Relaxed structures: BaGe on Ge(110)

The contact is strained to fit the semiconductor's face, in one or more orientations, and the learned potential PET-MAD chose the terminations. DFT then relaxed each cell, with the semiconductor's middle held.

A periodic cell with two interfaces (Ba20Ge118), relaxed in r2SCAN:
138
Lattice="4.0133 5.6757 0 -12.0399 5.6757 0 3.8279 1.6659 39.2761" pbc="T T T"
Ge -6.02 2.838 0
Ge -2.007 2.838 0
Ge 2.007 2.838 0
Ge -8.027 4.257 0
Ge -4.013 4.257 0
Ge 0 4.257 0
Ge -6.02 8.514 0
Ge -8.027 9.932 0
Ge -2.007 1.419 2.007
Ge -8.027 5.676 2.007
Ge -4.013 5.676 2.007
Ge 0 5.676 2.007
Ge 4.013 5.676 2.007
Ge -10.033 7.095 2.007
Ge -6.02 7.095 2.007
Ge -2.007 7.095 2.007
Ge -2.007 2.838 4.013
Ge 2.007 2.838 4.013
Ge -8.027 4.257 4.013
Ge -4.013 4.257 4.013
Ge 0 4.257 4.013
Ge -6.02 8.514 4.013
Ge -2.007 8.513 4.013
Ge -8.027 9.932 4.013
Ge -8.027 5.676 6.02
Ge -4.013 5.676 6.02
Ge 0 5.676 6.02
Ge 4.013 5.676 6.02
Ge -10.033 7.095 6.02
Ge -6.02 7.095 6.02
Ge -2.007 7.095 6.02
Ge 2.007 7.095 6.02
Ge -2.025 2.912 8.033
Ge 2.008 2.854 8.029
Ge -4.054 4.297 8.05
Ge 0.014 4.292 7.967
Ge -1.979 8.453 8.011
Ge -4.013 9.829 7.99
Ge -6.068 8.461 8.064
Ge -8.029 9.977 8.093
Ge 0.073 5.762 9.922
Ge -2.152 7.014 10.01
Ge 3.88 5.774 10.126
Ge -5.977 7.031 10.08
Ge -7.512 4.999 10.235
Ge -4.006 5.396 10.245
Ge 2.009 7.347 10.161
Ge 1.767 1.835 10.281
Ge 0.743 3.838 11.444
Ge -8.1 7.036 11.564
Ge -2.45 8.887 11.701
Ge 3.051 4.549 12.2
Ba -5.852 9.869 12.318
Ge -1.247 2.709 12.534
Ba -0.384 6.595 13.068
Ba -5.056 5.651 13.227
Ge 3.539 6.432 13.882
Ge -3.281 8.488 14.1
Ba 2.512 2.347 14.326
Ge -2.484 3.788 14.398
Ge -3.895 10.632 15.305
Ge 1.637 7.137 15.544
Ba -5.8 7.481 16.741
Ba -1.005 8.772 16.725
Ba -0.212 4.458 16.841
Ba 4.862 5.78 16.9
Ge 2.985 3.031 17.727
Ge -4.108 10.188 17.832
Ge -3.023 5.932 17.913
Ge 2.13 7.345 18.044
Ge -8.511 6.655 19.274
Ge -3.508 8.095 19.346
Ge 2.436 5.081 19.362
Ge -2.532 3.818 19.473
Ba -5.541 5.223 20.126
Ba 0.539 2.351 20.226
Ba -0.517 6.649 20.205
Ba -6.572 9.447 20.19
Ba 2.49 5.176 22.942
Ba -8.537 6.542 22.915
Ba -3.556 8.044 22.853
Ba -2.482 3.873 22.983
Ge -5.497 5.263 23.557
Ge 0.439 2.219 23.795
Ge -0.437 6.743 23.781
Ge -6.637 9.399 23.794
Ge -1.339 8.888 25.017
Ge -5.81 7.244 25.118
Ge 0.052 4.518 25.248
Ge 5.165 5.871 25.241
Ba 2.959 2.877 26.226
Ba 1.962 7.402 26.293
Ba -2.547 6.253 26.619
Ba -4.284 9.991 26.653
Ge -0.811 9.754 27.341
Ge -5.879 6.365 27.483
Ge 4.293 5.377 27.671
Ge 0.01 4.624 27.844
Ge -8.095 7.203 28.984
Ge 1.979 8.815 29.125
Ge 1.739 3.259 29.19
Ge -0.034 7.069 29.169
Ge -4.467 7.583 29.186
Ge -2.036 8.583 29.174
Ge -6.505 9.139 29.184
Ge 3.97 7.262 29.315
Ge -2.204 4.489 31.206
Ge -4.239 5.977 31.161
Ge -2.193 10.129 31.179
Ge -4.173 11.64 31.174
Ge 1.816 4.49 31.292
Ge -0.172 5.888 31.297
Ge 3.801 5.918 31.328
Ge -6.224 10.262 31.32
Ge 1.821 3.085 33.256
Ge -8.212 7.342 33.256
Ge -4.199 7.342 33.256
Ge -0.185 7.342 33.256
Ge 3.828 7.342 33.256
Ge -6.205 8.761 33.256
Ge -2.192 8.761 33.256
Ge 1.821 8.761 33.256
Ge -2.192 4.504 35.263
Ge 1.821 4.504 35.263
Ge -4.199 5.923 35.263
Ge -0.185 5.923 35.263
Ge 3.828 5.923 35.263
Ge -6.205 10.179 35.263
Ge -2.192 10.179 35.263
Ge -4.199 11.598 35.263
Ge 1.821 3.085 37.269
Ge -8.212 7.342 37.269
Ge -4.199 7.342 37.269
Ge -0.185 7.342 37.269
Ge 3.828 7.342 37.269
Ge -6.205 8.761 37.269
Ge -2.192 8.761 37.269
Ge 1.821 8.761 37.269

A periodic cell with two interfaces (Ba20Ge121), relaxed in r2SCAN:
141
Lattice="8.0266 5.6757 0 -8.0266 5.6757 0 -7.2831 0.0903 39.5848" pbc="T T T"
Ge -2.007 2.838 0
Ge 2.007 2.838 0
Ge -4.013 4.257 0
Ge 0 4.257 0
Ge 4.013 4.257 0
Ge -2.007 8.514 0
Ge 2.007 8.514 0
Ge 0 9.932 0
Ge -2.007 1.419 2.007
Ge -8.027 5.676 2.007
Ge -4.013 5.676 2.007
Ge 0 5.676 2.007
Ge 4.013 5.676 2.007
Ge -6.02 7.095 2.007
Ge -2.007 7.095 2.007
Ge 2.007 7.095 2.007
Ge -2.007 2.838 4.013
Ge 2.007 2.838 4.013
Ge -4.013 4.257 4.013
Ge 0 4.257 4.013
Ge 4.013 4.257 4.013
Ge -2.007 8.514 4.013
Ge 2.007 8.514 4.013
Ge 0 9.932 4.013
Ge -2.007 1.419 6.02
Ge -8.027 5.676 6.02
Ge -4.013 5.676 6.02
Ge 0 5.676 6.02
Ge 4.013 5.676 6.02
Ge -6.02 7.095 6.02
Ge -2.007 7.095 6.02
Ge 2.007 7.095 6.02
Ge 1.998 2.772 8.037
Ge -2.03 2.865 8.019
Ge -0.001 4.279 8.023
Ge -1.998 8.591 7.961
Ge 0.048 9.935 7.987
Ge 3.968 4.25 8.052
Ge -4.019 4.299 8.088
Ge 2.032 8.476 8.07
Ge -7.913 5.622 10.019
Ge -0.19 5.809 9.995
Ge -2.06 7.408 10.05
Ge -5.819 6.987 10.059
Ge -1.545 1.781 10.199
Ge 1.93 7.138 10.19
Ge 3.361 5.109 10.33
Ge -3.903 5.429 10.296
Ge -0.432 3.734 11.432
Ge -1.092 9.595 11.575
Ge 2.22 3.222 11.684
Ge 5.228 5.907 11.726
Ge -5.539 3.248 12.043
Ba -3.169 6.926 12.945
Ba 1.294 5.885 13.297
Ge -3.502 1.899 13.492
Ge -1.988 3.958 13.537
Ba -7.795 6.986 13.504
Ge 0.331 9.272 13.601
Ba -2.783 9.763 15.145
Ba -5.168 3.918 15.444
Ge -0.091 7.625 15.525
Ge -5.095 7.172 15.799
Ge -2.468 1.439 15.943
Ge -0.977 3.642 15.929
Ge 1.581 3.61 15.866
Ba -2.373 6.429 17.476
Ba 2.521 6.443 17.464
Ba -7.812 6.588 17.689
Ge 0.083 8.991 17.701
Ge -2.878 3.083 17.858
Ge -4.951 8.716 17.85
Ba 0.06 3.981 19.651
Ba -5.321 4.032 19.793
Ge 0.088 7.36 19.755
Ba -2.527 9.71 19.809
Ge -2.564 1.656 19.919
Ge -5.314 7.373 20.038
Ba -5.281 0.946 21.933
Ge -7.944 3.212 21.907
Ge -2.568 3.267 21.929
Ba -2.598 6.662 22.021
Ba -7.943 6.647 22.107
Ge -5.291 9.01 22.085
Ge -2.657 1.665 24.036
Ba -5.263 4.213 23.982
Ge 0.13 7.326 24.039
Ba -0.049 3.999 24.225
Ba -2.483 9.663 24.225
Ge -5.269 7.55 24.309
Ge -7.522 3.34 25.964
Ge -3.023 3.332 25.981
Ba -5.275 0.636 26.15
Ba -8.079 6.609 26.523
Ba -2.47 6.605 26.515
Ge -5.271 8.633 27.161
Ge -5.272 3.657 27.434
Ge -11.043 4.49 27.451
Ge 0.498 4.487 27.455
Ge -8.848 3.492 28.075
Ge -1.697 3.492 28.084
Ge -5.273 6.99 29.255
Ge -5.275 1.734 29.374
Ge -3.104 5.515 29.449
Ge -7.444 5.515 29.452
Ge -11.389 5.818 29.524
Ge 0.841 5.817 29.526
Ge -1.165 7.213 29.646
Ge -9.382 7.212 29.651
Ge -5.275 8.479 31.423
Ge -5.275 2.931 31.534
Ge -11.369 4.348 31.527
Ge -7.209 10.023 31.529
Ge -9.328 2.96 31.616
Ge -7.296 4.334 31.592
Ge -3.255 4.336 31.591
Ge -9.25 8.636 31.619
Ge -5.276 1.509 33.565
Ge -11.296 5.766 33.565
Ge -7.283 5.766 33.565
Ge -3.27 5.766 33.565
Ge 0.744 5.766 33.565
Ge -9.29 7.185 33.565
Ge -5.276 7.185 33.565
Ge -1.263 7.185 33.565
Ge -9.29 2.928 35.571
Ge -5.276 2.928 35.571
Ge -11.296 4.347 35.571
Ge -7.283 4.347 35.571
Ge -3.27 4.347 35.571
Ge -9.29 8.604 35.571
Ge -5.276 8.604 35.571
Ge -7.283 10.023 35.571
Ge -5.276 1.509 37.578
Ge -11.296 5.766 37.578
Ge -7.283 5.766 37.578
Ge -3.27 5.766 37.578
Ge 0.744 5.766 37.578
Ge -9.29 7.185 37.578
Ge -5.276 7.185 37.578
Ge -1.263 7.185 37.578
